Relaxed structures from a DFT study of interstitial H in amorphous In-Ga-Zn oxide (In:Ga:Zn = 4:1:1)

They can include metastable forms and reference structures, such as a clean host or a free molecule. Learned potentials proposed many of the starting structures, and made any amorphous part.

A periodic cell (Ga12HIn48O102Zn12, charge +1), relaxed in r2SCAN:
175
Lattice="13.2307 0 0 0 13.2307 0 0 0 13.2307" pbc="T T T"
Ga 2.633 9.944 0.111
In 8.105 0.281 0.242
O 11.017 4.695 0.286
O 0.833 9.719 0.31
O 6.392 12.363 0.28
Ga 10.951 2.916 0.419
In 7.313 8.779 0.375
O 3.485 2.118 0.509
In 9.435 6.036 0.597
Ga 12.755 8.337 0.846
In 4.6 5.91 0.927
In 12.965 11.357 0.975
In 7.17 3.701 1.138
O 11.542 9.782 1.118
O 8.737 10.136 1.106
O 1.065 13.15 1.184
In 1.925 3.445 1.382
O 11.169 7.132 1.378
O 11.465 12.817 1.384
O 3.726 12.958 1.522
Zn 5.147 11.625 1.587
O 3.499 10.319 1.666
O 0.407 5.097 1.807
Ga 4.532 1.301 1.937
O 8.369 7.471 1.902
O 6.204 9.862 2.025
H 1.629 13.086 1.984
In 12.683 1.191 2.129
O 6.238 2.043 2.154
O 10.967 2.436 2.212
O 8.723 4.585 2.208
O 3.257 4.779 2.159
O 3.616 7.331 2.163
In 10.036 8.798 2.28
Zn 1.923 6.384 2.4
O 0.442 7.717 2.409
O 8.443 13.092 2.38
O 6.024 5.181 2.498
O 0.898 2.439 2.94
In 4.61 8.912 2.921
In 7.65 11.082 2.879
Zn 2.49 11.215 3.047
In 12.106 6.227 3.118
O 0.5 10.772 3.074
In 10.345 12.45 3.123
O 3.765 2.215 3.323
O 5.869 12.606 3.281
In 7.567 6.345 3.434
O 9.64 10.493 3.633
In 10.032 3.577 3.685
In 4.778 3.984 3.683
In 7.163 1.064 3.873
O 11.377 8.211 3.868
O 1.828 12.788 3.923
O 12.091 0.151 3.962
In 0.066 9.001 4.055
O 10.466 5.497 4.219
O 5.91 7.868 4.335
O 3.76 10.272 4.341
In 2.414 1.368 4.541
O 8.577 2.455 4.632
Zn 0.128 3.571 4.601
O 0.211 5.533 4.665
O 8.632 7.834 4.862
In 0.168 11.983 4.903
O 5.978 2.717 5.012
O 6.959 10.77 4.981
O 9.564 12.975 5.03
In 5.125 11.889 5.118
O 3.925 5.134 5.151
O 7.547 5.302 5.211
Zn 4.654 6.801 5.184
O 1.531 8.033 5.197
O 11.561 2.926 5.298
In 10.355 9.249 5.412
O 12.279 10.231 5.591
O 1.248 2.479 5.712
In 11.14 0.885 5.767
Ga 7.565 3.555 5.786
In 7.148 8.888 5.845
O 6.675 0.128 5.912
O 3.815 0.254 5.879
In 9.386 6.156 6.043
Ga 0.925 6.485 6.075
In 2.905 9.393 6.093
In 8.287 12.047 6.327
O 1.526 10.953 6.485
In 5.314 1.624 6.729
O 10.697 7.603 6.702
O 3.872 7.682 6.729
O 8.907 10.049 6.729
O 12.575 12.841 6.728
O 9.383 4.235 6.95
O 4.397 10.855 6.911
Zn 3.652 4.808 6.989
O 1.649 5.071 7.136
In 2.78 12.355 7.383
O 3.842 2.939 7.492
O 6.933 3.396 7.545
In 11.23 3.405 7.452
Zn 12.88 10.826 7.467
O 10.274 1.5 7.571
In 1.675 2.825 7.68
O 0.379 7.225 7.727
O 6.415 8.697 7.845
O 8.192 6.293 8.063
O 1.987 0.817 8.328
O 12.875 2.414 8.3
In 11.739 7.775 8.398
O 8.907 12.246 8.365
Ga 8.207 4.471 8.538
O 12.097 5.147 8.467
In 4.736 7.319 8.577
O 11.538 9.899 8.648
Zn 9.566 10.377 8.587
In 13.016 0.413 8.689
O 5.386 1.022 8.735
Ga 0.737 5.541 8.742
O 4.327 5.33 8.76
In 5.141 10.504 8.818
Ga 9.769 0.541 9.048
Zn 5.408 3.513 8.961
Ga 7.639 7.758 8.981
O 0.416 11.749 9.149
O 3.497 11.927 9.334
Zn 6.938 0.138 9.451
O 1.514 3.821 9.576
O 8.908 8.865 9.629
O 4.104 8.934 9.724
In 3.526 0.956 9.836
O 9.682 4.041 9.757
O 11.316 0.238 10.032
O 8.376 1.254 10.007
O 6.382 11.616 9.984
O 7.001 4.142 10.101
Ga 11.163 5.084 10.095
O 1.673 6.353 10.117
O 11 6.952 10.218
O 6.343 7.174 10.185
Zn 2.105 11.037 10.299
O 0.895 9.579 10.42
O 4.19 2.983 10.509
In 3.074 4.816 10.622
In 12.376 10.713 10.551
Ga 9.905 8.225 11.077
O 1.752 1.067 11.205
O 12.358 4.307 11.213
In 0.565 2.772 11.27
In 8.491 2.962 11.269
In 1.398 7.909 11.376
O 10.841 9.71 11.533
In 6.509 5.566 11.643
In 4.864 8.126 11.6
O 4.51 0.412 11.661
O 4.277 6.03 11.747
In 5.395 11.696 11.834
In 11.239 0.288 12.209
O 3.042 11.36 12.166
O 12.645 11.986 12.186
In 5.071 2.372 12.297
O 5.929 9.742 12.277
O 8.87 7.611 12.427
O 3.032 8.361 12.545
O 9.497 12.393 12.46
O 1.57 4.108 12.595
O 8.214 4.702 12.628
O 13.143 7.253 12.627
O 9.781 1.913 12.661
O 7.122 2.031 12.723
In 2.67 0.173 12.9
In 12.971 5.258 13.037
Zn 10.075 10.661 13.024
O 12.508 1.964 13.059
O 5.53 4.23 13.148
O 6.091 7.107 13.204

A periodic cell (Ga12HIn48O102Zn12, charge +1), relaxed in HSE06:
175
Lattice="13.2307 0 0 0 13.2307 0 0 0 13.2307" pbc="T T T"
Ga 2.645 9.959 0.11
In 8.093 0.286 0.248
O 11.004 4.685 0.263
O 0.853 9.736 0.349
O 6.394 12.361 0.271
Ga 10.942 2.906 0.411
In 7.314 8.769 0.371
O 3.493 2.144 0.501
In 9.433 6.024 0.601
In 4.622 5.91 0.949
Ga 12.777 8.339 0.864
In 12.954 11.357 0.966
In 7.162 3.702 1.131
O 11.554 9.768 1.114
O 8.742 10.109 1.097
O 1.065 13.136 1.172
In 1.918 3.462 1.417
O 11.177 7.117 1.385
O 11.471 12.796 1.419
O 3.736 12.998 1.522
Zn 5.15 11.655 1.6
O 3.511 10.339 1.667
O 0.39 5.116 1.842
Ga 4.524 1.347 1.923
O 8.376 7.456 1.908
O 6.217 9.862 2.023
H 1.626 13.074 1.968
In 12.669 1.176 2.128
O 6.241 2.045 2.16
O 10.977 2.443 2.205
O 8.718 4.569 2.192
O 3.258 4.796 2.159
O 3.637 7.346 2.155
In 10.044 8.79 2.26
Zn 1.929 6.404 2.392
O 0.443 7.727 2.434
O 8.44 13.079 2.383
O 6.026 5.173 2.511
O 0.891 2.415 2.921
In 4.625 8.927 2.909
In 7.656 11.069 2.879
In 12.108 6.231 3.131
O 0.496 10.762 3.102
Zn 2.474 11.191 3.065
In 10.338 12.442 3.135
O 3.761 2.238 3.322
O 5.889 12.584 3.296
In 7.566 6.346 3.436
O 9.633 10.485 3.617
In 10.02 3.567 3.669
In 4.78 3.99 3.696
In 7.155 1.057 3.868
O 11.369 8.216 3.863
O 1.818 12.779 3.942
O 12.085 0.141 3.971
In 0.05 9.001 4.073
O 10.478 5.47 4.212
O 5.918 7.875 4.323
O 3.768 10.26 4.345
In 2.41 1.358 4.512
O 8.565 2.453 4.612
Zn 0.129 3.574 4.622
O 0.184 5.543 4.701
O 8.63 7.819 4.874
In 0.155 11.976 4.906
O 5.973 2.709 5.019
O 6.965 10.762 4.989
O 9.574 12.967 5.037
In 5.139 11.879 5.123
O 3.97 5.152 5.151
O 7.581 5.282 5.191
Zn 4.646 6.84 5.194
O 1.495 8.053 5.244
O 11.567 2.902 5.293
In 10.35 9.237 5.405
O 12.265 10.232 5.593
O 1.33 2.529 5.692
In 11.145 0.872 5.769
Ga 7.562 3.545 5.779
In 7.159 8.886 5.835
O 6.678 0.122 5.904
O 3.818 0.248 5.864
In 9.4 6.138 6.032
Ga 0.897 6.493 6.105
In 2.895 9.412 6.091
In 8.291 12.046 6.319
O 1.53 10.965 6.501
In 5.298 1.61 6.714
O 10.69 7.595 6.694
O 3.872 7.723 6.73
O 8.92 10.058 6.713
O 12.58 12.839 6.728
O 4.396 10.868 6.912
O 9.414 4.239 6.959
Zn 3.633 4.797 6.969
O 1.646 5.083 7.154
In 11.247 3.393 7.428
In 2.785 12.371 7.37
O 3.852 2.94 7.495
O 6.96 3.396 7.541
Zn 12.869 10.833 7.473
O 10.288 1.498 7.563
In 1.686 2.814 7.68
O 0.332 7.203 7.756
O 6.434 8.67 7.819
O 8.206 6.28 8.058
O 12.896 2.393 8.235
O 1.994 0.814 8.335
In 11.703 7.775 8.399
O 8.898 12.256 8.353
Ga 8.229 4.468 8.538
O 12.096 5.099 8.482
In 4.767 7.337 8.552
Zn 9.556 10.374 8.58
In 13.005 0.414 8.686
O 5.369 1.007 8.712
O 4.352 5.354 8.72
O 11.536 9.888 8.654
Ga 0.718 5.524 8.757
In 5.105 10.524 8.822
Zn 5.432 3.508 8.938
Ga 9.755 0.558 9.037
Ga 7.647 7.741 8.967
O 0.377 11.757 9.18
O 3.47 11.926 9.32
Zn 6.927 0.138 9.44
O 1.528 3.811 9.584
O 8.911 8.846 9.618
O 4.137 8.925 9.712
In 3.53 0.957 9.839
O 9.671 4.046 9.787
O 11.304 0.292 10.022
O 8.364 1.26 10
O 6.347 11.62 9.981
O 7.002 4.145 10.102
Ga 11.167 5.065 10.106
O 1.668 6.342 10.119
O 10.994 6.939 10.209
O 6.355 7.171 10.178
Zn 2.076 11.069 10.317
O 4.203 2.99 10.495
In 3.128 4.845 10.521
O 0.897 9.583 10.465
In 12.368 10.679 10.563
Ga 9.895 8.208 11.075
O 1.771 1.088 11.224
O 12.383 4.319 11.221
In 0.594 2.792 11.309
In 8.473 2.962 11.273
In 1.411 7.895 11.374
O 10.816 9.701 11.52
In 6.504 5.566 11.637
In 4.876 8.123 11.592
O 4.519 0.423 11.655
O 4.289 6.03 11.706
In 5.401 11.694 11.84
In 11.219 0.299 12.18
O 3.051 11.382 12.175
O 12.577 11.962 12.188
In 5.062 2.391 12.286
O 5.933 9.736 12.275
O 8.876 7.598 12.434
O 3.041 8.392 12.514
O 9.492 12.414 12.483
O 8.194 4.705 12.631
O 9.755 1.921 12.662
O 7.103 2.033 12.729
O 1.513 4.091 12.675
O 13.191 7.248 12.661
In 2.69 0.191 12.907
O 12.474 1.934 13.04
Zn 10.069 10.668 13.014
In 12.955 5.262 13.069
O 5.525 4.24 13.153
O 6.082 7.106 13.198

A periodic cell (Ga12HIn48O102Zn12, charge +1), relaxed in r2SCAN:
175
Lattice="13.2307 0 0 0 13.2307 0 0 0 13.2307" pbc="T T T"
O 5.391 4.156 0.083
O 5.983 7.088 0.056
Ga 2.536 9.907 0.117
O 10.873 4.659 0.176
O 0.732 9.684 0.239
In 8.071 0.341 0.346
In 7.244 8.735 0.427
O 6.346 12.394 0.377
O 3.101 2.145 0.488
Ga 10.938 2.893 0.483
In 9.349 6.016 0.631
Ga 12.689 8.327 0.84
In 12.898 11.351 0.929
In 4.503 5.889 1.055
O 11.473 9.771 1.132
O 8.671 10.096 1.14
In 7.135 3.683 1.217
O 1.092 12.925 1.244
In 1.678 3.599 1.337
H 3.412 1.954 1.402
O 11.103 7.104 1.39
Zn 5.042 11.354 1.402
O 11.422 12.836 1.369
O 3.864 12.964 1.505
O 3.326 10.33 1.711
O 0.19 5.074 1.764
O 8.304 7.46 1.945
In 12.786 1.08 2.096
O 6.119 9.837 2.103
O 6.676 1.837 2.186
Ga 5.152 0.764 2.311
O 11.074 2.44 2.262
O 8.717 4.596 2.267
O 3.119 4.731 2.269
In 10 8.771 2.312
O 3.566 7.271 2.371
O 0.414 7.708 2.386
O 8.495 12.969 2.422
O 5.97 5.119 2.568
Zn 2.264 11.78 2.581
Zn 1.852 6.331 2.744
O 0.955 2.392 2.922
In 7.64 11.034 2.892
In 4.467 8.95 3.024
O 3.997 2.037 3.083
In 12.082 6.255 3.133
O 0.396 10.863 3.068
In 10.403 12.374 3.137
O 5.934 12.715 3.405
In 7.467 6.379 3.489
In 10.104 3.616 3.683
In 4.729 3.9 3.739
O 9.646 10.466 3.675
O 11.392 8.221 3.88
O 12.103 0.123 3.982
In 0.085 9.056 4.001
In 7.525 0.98 4.085
O 1.964 12.703 4.229
O 10.551 5.496 4.331
In 2.514 1.38 4.369
O 5.897 7.864 4.375
O 0.455 5.588 4.499
O 3.861 10.3 4.452
Zn 0.224 3.578 4.568
O 8.709 2.546 4.761
O 8.62 7.856 4.881
O 6.035 2.692 5.023
O 6.982 10.8 4.991
In 0.187 11.962 4.964
O 9.472 13.063 4.99
O 1.558 8.076 5.149
O 3.951 5.109 5.193
Zn 4.626 6.805 5.219
In 5.134 11.893 5.19
O 11.668 2.943 5.272
O 7.525 5.336 5.257
In 10.371 9.237 5.441
O 1.577 2.667 5.576
O 12.293 10.21 5.63
In 11.15 0.905 5.753
Ga 7.57 3.596 5.829
O 3.911 0.326 5.907
In 7.127 8.909 5.874
O 6.755 0.129 6.039
Ga 0.998 6.517 6.043
In 9.346 6.18 6.083
In 2.908 9.439 6.108
In 8.343 12.033 6.402
O 1.521 10.947 6.61
O 10.653 7.61 6.746
In 5.377 1.656 6.797
O 3.807 7.677 6.761
O 8.906 10.038 6.767
O 12.527 12.833 6.752
O 9.365 4.281 7.011
Zn 3.659 4.817 7.037
O 4.407 10.899 6.99
O 1.645 5.083 7.12
In 11.229 3.439 7.378
In 2.809 12.411 7.354
O 10.239 1.54 7.527
Zn 12.877 10.816 7.52
In 1.708 2.822 7.616
O 3.886 2.963 7.58
O 6.916 3.39 7.574
O 0.358 7.207 7.678
O 6.365 8.713 7.88
O 12.897 2.4 8.062
O 8.108 6.298 8.109
O 1.964 0.83 8.321
In 11.739 7.74 8.415
O 9.025 12.24 8.407
O 12.047 5.159 8.465
Ga 8.146 4.48 8.591
In 4.671 7.346 8.62
Zn 9.57 10.344 8.639
In 13.004 0.447 8.699
Ga 0.704 5.517 8.716
O 11.53 9.853 8.68
O 5.353 1.069 8.837
O 4.268 5.357 8.825
In 5.104 10.538 8.895
Ga 9.774 0.614 9.041
Zn 5.332 3.496 9.048
Ga 7.565 7.76 9.034
O 0.329 11.773 9.214
O 3.455 11.968 9.365
Zn 6.9 0.196 9.55
O 1.453 3.802 9.543
O 8.831 8.872 9.68
O 9.577 4.069 9.833
O 4.072 8.96 9.793
In 3.455 0.967 9.89
O 8.368 1.289 10.008
O 11.319 0.496 10.064
O 6.909 4.139 10.148
Ga 11.086 5.076 10.082
O 1.6 6.355 10.109
O 6.357 11.657 10.061
O 10.937 6.943 10.226
O 6.275 7.192 10.262
Zn 2.044 11.057 10.281
O 0.878 9.556 10.392
O 4.092 2.984 10.615
In 12.338 10.642 10.583
In 2.975 4.817 10.662
Ga 9.838 8.201 11.107
O 1.664 1.058 11.206
O 12.289 4.279 11.17
In 0.504 2.771 11.273
In 8.415 2.963 11.329
In 1.334 7.896 11.394
O 10.762 9.695 11.561
In 6.372 5.527 11.701
In 4.798 8.123 11.669
O 4.368 0.416 11.769
O 4.217 5.994 11.802
In 5.344 11.755 11.882
In 11.156 0.3 12.216
O 2.972 11.326 12.187
O 12.526 11.974 12.154
In 4.949 2.341 12.404
O 5.775 9.782 12.442
O 1.467 4.216 12.535
O 8.791 7.589 12.456
O 9.408 12.409 12.499
O 13.002 7.28 12.574
O 2.955 8.298 12.61
O 7.011 1.997 12.685
O 8.064 4.688 12.707
O 9.69 1.911 12.779
In 2.493 0.106 12.956
In 12.808 5.298 12.974
Zn 9.991 10.672 13.04
O 12.488 1.966 13.07

A periodic cell (Ga12HIn48O102Zn12, charge +1), relaxed in HSE06:
175
Lattice="13.2307 0 0 0 13.2307 0 0 0 13.2307" pbc="T T T"
O 6.02 7.074 0.023
O 5.425 4.151 0.064
Ga 2.565 9.922 0.122
O 10.916 4.656 0.242
In 8.06 0.312 0.333
O 0.767 9.703 0.287
O 6.365 12.353 0.341
In 7.26 8.727 0.408
O 3.118 2.174 0.477
Ga 10.938 2.879 0.48
In 9.368 6.001 0.639
Ga 12.71 8.339 0.852
In 12.9 11.355 0.923
In 4.57 5.879 1.035
O 11.488 9.767 1.12
O 8.686 10.068 1.13
In 7.148 3.665 1.2
O 1.091 12.926 1.227
H 3.418 1.946 1.376
In 1.702 3.612 1.39
O 11.127 7.101 1.403
O 11.432 12.82 1.4
Zn 5.062 11.437 1.468
O 3.873 13.039 1.504
O 3.353 10.379 1.71
O 0.27 5.154 1.802
O 8.323 7.446 1.946
In 12.777 1.073 2.104
O 6.135 9.857 2.087
O 6.64 1.865 2.23
O 8.716 4.567 2.235
O 3.157 4.78 2.233
O 3.609 7.34 2.227
O 11.074 2.436 2.263
In 10.019 8.762 2.291
Ga 5.109 0.829 2.384
O 0.417 7.748 2.413
O 8.47 12.951 2.424
Zn 1.888 6.431 2.493
O 5.991 5.118 2.565
Zn 2.23 11.786 2.579
O 0.934 2.395 2.921
In 7.668 11.001 2.884
In 4.496 8.97 3
O 3.953 2.091 3.136
O 0.391 10.86 3.092
In 10.391 12.376 3.14
In 12.086 6.266 3.166
O 5.886 12.723 3.407
In 7.485 6.376 3.486
In 10.082 3.602 3.67
In 4.749 3.928 3.745
O 9.652 10.461 3.655
O 11.389 8.232 3.876
O 12.082 0.117 3.992
In 0.074 9.067 4.031
In 7.515 0.966 4.081
O 1.93 12.732 4.219
O 10.496 5.49 4.279
O 5.902 7.861 4.347
In 2.468 1.399 4.383
O 3.875 10.268 4.46
Zn 0.175 3.588 4.644
O 0.258 5.57 4.649
O 8.679 2.543 4.738
O 8.615 7.845 4.892
O 6.014 2.697 5.043
O 6.977 10.795 4.973
In 0.172 11.968 4.964
O 9.459 13.061 4.987
O 3.988 5.127 5.192
O 7.541 5.324 5.241
Zn 4.635 6.833 5.242
O 1.5 8.083 5.214
In 5.128 11.881 5.191
O 11.623 2.917 5.293
In 10.364 9.223 5.434
O 1.544 2.659 5.61
O 12.271 10.22 5.63
In 11.133 0.891 5.758
Ga 7.557 3.589 5.825
O 3.894 0.307 5.904
In 7.13 8.907 5.851
O 6.743 0.118 6.018
In 9.356 6.157 6.069
Ga 0.92 6.522 6.091
In 2.891 9.443 6.103
In 8.33 12.03 6.386
O 1.522 10.959 6.604
O 10.652 7.595 6.732
O 8.909 10.048 6.738
O 12.521 12.836 6.749
In 5.343 1.642 6.776
O 3.82 7.715 6.761
O 9.385 4.272 7.01
Zn 3.629 4.81 7.02
O 4.397 10.906 6.992
O 1.634 5.096 7.151
In 11.226 3.413 7.394
In 2.799 12.417 7.356
O 10.247 1.519 7.538
Zn 12.864 10.82 7.516
In 1.699 2.815 7.646
O 3.872 2.961 7.567
O 6.932 3.39 7.575
O 0.315 7.196 7.742
O 6.39 8.675 7.84
O 12.898 2.388 8.082
O 8.139 6.278 8.105
O 1.964 0.826 8.338
In 11.694 7.74 8.42
O 8.99 12.237 8.388
O 12.052 5.109 8.487
Ga 8.17 4.468 8.586
In 4.707 7.35 8.592
Zn 9.553 10.338 8.622
In 12.983 0.44 8.692
Ga 0.691 5.51 8.747
O 11.52 9.847 8.678
O 5.335 1.071 8.811
O 4.29 5.37 8.793
In 5.061 10.551 8.896
Ga 9.751 0.596 9.041
Zn 5.358 3.475 9.023
Ga 7.579 7.739 9.008
O 0.302 11.776 9.222
O 3.429 11.967 9.357
Zn 6.876 0.192 9.538
O 1.469 3.799 9.571
O 8.842 8.845 9.661
O 9.586 4.053 9.842
O 4.105 8.939 9.771
In 3.456 0.966 9.898
O 8.354 1.272 10.017
O 11.298 0.462 10.053
O 6.926 4.125 10.15
Ga 11.097 5.054 10.097
O 1.607 6.339 10.133
O 6.31 11.658 10.051
O 10.936 6.926 10.223
O 6.294 7.174 10.237
Zn 2.016 11.09 10.305
O 0.869 9.574 10.439
O 4.114 2.984 10.606
In 3.038 4.835 10.589
In 12.323 10.633 10.579
Ga 9.837 8.186 11.1
O 1.685 1.076 11.231
O 12.297 4.284 11.205
In 0.533 2.791 11.317
In 8.416 2.95 11.328
In 1.35 7.897 11.384
O 10.75 9.684 11.54
In 4.821 8.107 11.648
In 6.405 5.523 11.682
O 4.391 0.42 11.759
O 4.247 5.986 11.777
In 5.339 11.726 11.888
In 11.153 0.306 12.198
O 2.996 11.349 12.198
O 12.478 11.95 12.159
In 4.962 2.343 12.393
O 5.82 9.749 12.39
O 8.819 7.573 12.466
O 9.423 12.417 12.519
O 1.432 4.198 12.611
O 13.064 7.277 12.611
O 2.976 8.341 12.559
O 7.02 1.99 12.716
O 8.088 4.681 12.693
O 9.693 1.916 12.765
In 2.519 0.126 12.967
In 12.826 5.304 13.011
Zn 10.005 10.669 13.029
O 12.466 1.934 13.061

A periodic cell (Ga12HIn48O102Zn12, charge +1), relaxed in r2SCAN:
175
Lattice="13.2307 0 0 0 13.2307 0 0 0 13.2307" pbc="T T T"
O 6.053 7.107 0.001
Ga 2.534 9.907 0.118
O 0.734 9.674 0.242
O 6.35 12.348 0.245
In 8.063 0.271 0.28
O 10.99 4.651 0.354
In 7.281 8.745 0.426
O 3.396 2.063 0.534
Ga 10.961 2.866 0.509
In 9.41 6.008 0.642
Ga 12.677 8.322 0.838
In 4.572 5.909 0.977
In 12.934 11.352 0.967
O 11.481 9.779 1.134
O 8.677 10.127 1.136
In 7.148 3.695 1.177
Zn 5.087 11.246 1.192
O 1.147 12.947 1.252
In 1.874 3.467 1.413
O 11.125 7.119 1.414
O 11.427 12.823 1.384
O 3.369 10.344 1.68
O 0.386 5.096 1.833
O 3.962 12.904 1.75
Ga 4.484 1.414 1.929
O 8.34 7.458 1.938
In 12.805 1.074 2.114
O 6.151 9.817 2.101
O 6.235 2.023 2.187
O 8.718 4.552 2.236
O 3.233 4.775 2.198
O 3.587 7.343 2.195
O 11.048 2.377 2.286
In 10.006 8.793 2.323
Zn 1.894 6.397 2.429
O 0.409 7.725 2.389
O 8.384 13.073 2.432
O 6.005 5.181 2.536
Zn 2.326 11.793 2.609
H 5.129 12.724 2.765
In 7.629 11.05 2.904
O 0.922 2.405 2.971
In 4.481 8.956 3.013
O 0.436 10.848 3.06
In 10.342 12.474 3.138
In 12.09 6.25 3.16
O 3.771 2.237 3.385
O 5.877 12.61 3.422
In 7.504 6.386 3.489
In 10.069 3.572 3.689
O 9.626 10.507 3.655
In 4.761 4.015 3.758
In 7.189 1.124 3.945
O 11.385 8.232 3.889
O 12.123 0.128 3.983
In 0.086 9.051 4.01
O 10.459 5.498 4.255
O 1.961 12.676 4.27
O 5.896 7.871 4.373
O 3.819 10.264 4.454
In 2.41 1.358 4.58
Zn 0.133 3.571 4.606
O 8.601 2.499 4.675
O 0.216 5.538 4.67
O 8.627 7.861 4.878
O 6.956 10.798 5.009
In 0.168 11.947 4.954
O 9.57 13.013 5.038
O 5.994 2.742 5.055
O 3.921 5.169 5.215
O 1.516 8.037 5.178
In 5.08 11.852 5.238
O 11.577 2.936 5.323
O 7.522 5.333 5.258
Zn 4.644 6.843 5.274
In 10.365 9.263 5.439
O 12.287 10.213 5.627
O 1.292 2.539 5.728
In 11.175 0.889 5.78
Ga 7.585 3.588 5.836
O 6.699 0.152 5.936
In 7.14 8.909 5.87
O 3.87 0.287 5.979
In 9.368 6.17 6.064
Ga 0.917 6.501 6.082
In 2.863 9.402 6.116
In 8.305 12.071 6.341
O 1.498 10.913 6.628
O 10.661 7.617 6.736
In 5.344 1.647 6.796
O 3.809 7.687 6.804
O 8.904 10.07 6.753
O 12.561 12.835 6.776
O 9.359 4.252 6.983
Zn 3.632 4.82 7.046
O 4.361 10.857 6.996
O 1.634 5.089 7.159
In 2.763 12.364 7.416
In 11.217 3.415 7.455
Zn 12.874 10.819 7.523
O 10.254 1.512 7.565
O 3.849 2.953 7.56
O 6.921 3.396 7.586
In 1.665 2.837 7.708
O 0.352 7.233 7.734
O 6.384 8.702 7.87
O 8.159 6.298 8.11
O 12.861 2.42 8.295
O 1.967 0.825 8.351
In 11.719 7.782 8.422
O 8.874 12.276 8.401
O 12.071 5.153 8.49
Ga 8.182 4.478 8.585
In 4.69 7.33 8.641
Zn 9.527 10.387 8.622
In 13.001 0.426 8.731
O 11.501 9.904 8.677
O 5.388 1.019 8.809
O 4.298 5.341 8.825
Ga 0.715 5.553 8.756
In 5.124 10.49 8.857
Zn 5.375 3.53 9.013
Ga 7.599 7.763 9.017
Ga 9.762 0.582 9.06
O 0.38 11.768 9.219
Zn 6.968 0.12 9.447
O 3.489 11.941 9.4
O 1.48 3.831 9.602
O 8.854 8.884 9.672
O 9.646 4.048 9.8
O 4.088 8.949 9.8
In 3.488 0.969 9.867
O 8.371 1.271 10.039
O 6.406 11.587 9.998
O 11.293 0.312 10.065
O 6.967 4.144 10.145
Ga 11.132 5.089 10.114
O 1.644 6.364 10.137
O 10.952 6.955 10.229
O 6.308 7.206 10.247
Zn 2.052 11.051 10.315
O 0.861 9.561 10.396
O 4.146 2.987 10.555
In 12.339 10.686 10.581
In 3.023 4.821 10.678
Ga 9.859 8.216 11.106
O 1.693 1.072 11.206
O 12.311 4.301 11.242
In 0.516 2.772 11.286
In 8.474 2.961 11.32
In 1.31 7.906 11.403
O 10.801 9.692 11.567
O 4.4 0.417 11.731
In 6.463 5.561 11.676
In 4.808 8.134 11.671
O 4.255 6.018 11.796
In 5.328 11.751 11.758
In 11.192 0.286 12.237
O 2.969 11.356 12.21
O 12.578 11.977 12.185
In 5.032 2.359 12.322
O 8.83 7.598 12.463
O 5.717 9.81 12.498
O 9.449 12.383 12.492
O 1.54 4.111 12.613
O 13.036 7.226 12.617
O 2.953 8.318 12.579
O 9.75 1.908 12.741
O 7.08 2.015 12.743
O 8.167 4.7 12.668
In 2.519 0.149 12.944
O 12.513 1.942 13.086
In 12.923 5.239 13.068
Zn 10.042 10.657 13.06
O 5.481 4.203 13.209
